Relaxed crystal structures

LiCoGe2 (Cmcm), relaxed in r2SCAN:
{"group": "Cmcm", "cell": {"a": 3.826, "b": 9.394, "c": 6.338}, "sites": [["Li", "4c", 0, 0.0707, 0.25], ["Co", "4c", 0, 0.7915, 0.25], ["Ge", "8f", 0, 0.3617, 0.0449]]}

Li3Cu5GaGe3 (Imm2), relaxed in r2SCAN:
{"group": "Imm2", "cell": {"a": 4.237, "b": 12.618, "c": 5.848}, "sites": [["Ga", "2a", 0, 0, 0], ["Cu", "4d", 0, 0.3336, -0.0081], ["Cu", "2a", 0, 0, 0.4859], ["Cu", "4d", 0, 0.3371, 0.5002], ["Ge", "2b", 0, 0.5, 0.2326], ["Ge", "4d", 0, 0.1723, 0.251], ["Li", "2b", 0, 0.5, 0.7577], ["Li", "4d", 0, 0.17, 0.7389]]}
